Relaxed structures: GaP0.6875Sb0.3125/Hg0.125Mg0.875S on Ge(110)

Each layer is strained to the substrate's lattice, and an alloy is one quasirandom cell.

A superlattice of the two layers (Ga32Hg4Mg28P22S32Sb10), relaxed in r2SCAN:
128
Lattice="7.9903 0 0 0 11.3 0 0 0 32.0973" pbc="T T T"
Sb 5.996 9.951 0.877
P 5.994 4.346 1
Ga 4.039 5.674 1.036
P 2.001 10.035 0.998
Ga 0.108 0.133 1.069
Ga 3.896 0.13 1.149
P 2.004 4.451 1.138
Ga 7.952 5.674 1.116
P 0.017 1.719 2.829
Ga 2.008 8.521 2.832
P 3.976 7.129 2.863
Ga 5.983 8.395 2.922
P 3.983 1.691 2.978
Ga 1.998 3.029 3.029
Ga 5.994 3.038 2.968
P 0.02 7.136 2.979
Ga 0 0.325 4.689
Ga 3.98 5.717 4.763
P 5.991 4.415 4.94
Sb 2 10.059 4.928
Sb 5.986 10.056 4.903
Ga 3.988 0.412 4.989
P 2.009 4.409 4.957
Ga 0.031 5.78 4.97
Sb 0.013 1.653 6.912
Sb 3.987 7.157 6.932
P 3.969 1.711 6.99
Ga 5.875 3.133 6.981
Ga 2.107 3.16 6.98
P 0.049 7.125 6.989
Ga 6.169 8.536 6.976
Ga 1.869 8.66 7.107
Ga 3.876 0.283 8.945
P 1.999 4.414 8.997
P 5.995 4.414 8.98
Ga 0.004 5.759 8.959
Sb 5.99 10.047 9.047
P 2.005 10.058 9.021
Ga 0.134 0.189 9.063
Ga 3.997 5.684 9.057
P 0.027 1.699 10.86
P 3.972 1.696 10.893
Ga 1.989 3.044 10.944
Ga 6.005 3.007 10.895
P 0.026 7.127 10.914
P 3.968 7.115 10.901
Ga 2.021 8.509 10.855
Ga 5.971 8.367 11.011
Ga 7.987 0.27 12.681
Ga 3.984 5.732 12.788
Ga 3.994 0.425 12.896
P 2.001 4.428 12.898
P 5.989 4.429 12.852
Ga 0.011 5.807 12.918
Sb 2.022 10.046 12.955
Sb 5.969 10.04 13.004
Sb 0 1.67 14.836
Ga 2.157 3.064 14.839
Ga 5.842 3.078 14.82
P 4.003 1.645 14.919
Sb 4.004 6.993 15.042
P 7.988 7.081 14.952
Ga 1.89 8.462 15.03
Ga 6.108 8.479 15.074
Hg 7.977 0.032 16.926
Mg 3.994 11.24 16.882
S 1.989 4.091 16.992
S 6.003 4.089 17.001
Mg 0 5.55 16.967
S 2.045 9.709 17.023
S 5.94 9.712 17.06
Mg 3.996 5.429 17.264
S 3.997 1.222 18.985
Mg 1.997 2.617 18.983
Mg 5.992 2.634 19.019
S 0.001 6.895 19.013
Mg 1.993 8.309 19.04
Mg 6.002 8.298 19.046
S 7.989 1.294 19.204
S 3.998 6.925 19.154
S 2.007 4.144 20.891
S 5.981 4.073 21.016
Mg 7.973 5.491 21.021
S 2.004 9.704 21.049
S 5.991 9.697 21.034
Mg 4.001 11.119 21.005
Mg 4.008 5.492 21.106
Mg 0 11.087 21.084
S 4.077 1.177 23.037
S 7.918 1.245 23.021
Hg 2.021 2.701 23.006
Mg 5.979 2.698 23.043
S 7.987 6.872 23.045
Mg 1.998 8.286 23.043
Mg 5.984 8.276 23.015
S 3.989 6.871 23.096
S 5.895 9.637 25.021
S 1.992 4.126 25.131
S 5.987 4.069 25.071
Mg 4.003 5.495 25.106
Mg 7.971 5.501 25.079
S 2.07 9.64 25.072
Mg 3.987 11.143 25.082
Hg 7.974 11.117 25.135
Mg 5.981 8.294 27.022
S 3.996 1.234 27.099
Mg 2.008 2.641 27.064
Mg 5.969 2.681 27.087
S 4 6.885 27.113
S 7.975 6.898 27.098
Mg 1.999 8.285 27.094
S 7.976 1.307 27.203
S 1.993 4.119 28.974
S 5.983 9.737 28.966
S 5.987 4.079 29.098
Mg 0.004 5.47 29.095
Mg 3.983 5.459 29.087
S 1.999 9.72 29.072
Mg 0.004 11.121 29.134
Mg 3.982 11.152 29.138
Mg 5.993 8.232 30.864
S 7.983 1.283 31.106
Mg 5.993 2.725 31.143
S 0.04 6.886 31.143
S 3.953 6.89 31.096
Mg 1.998 8.422 31.134
S 3.997 1.287 31.161
Hg 1.981 2.966 31.305
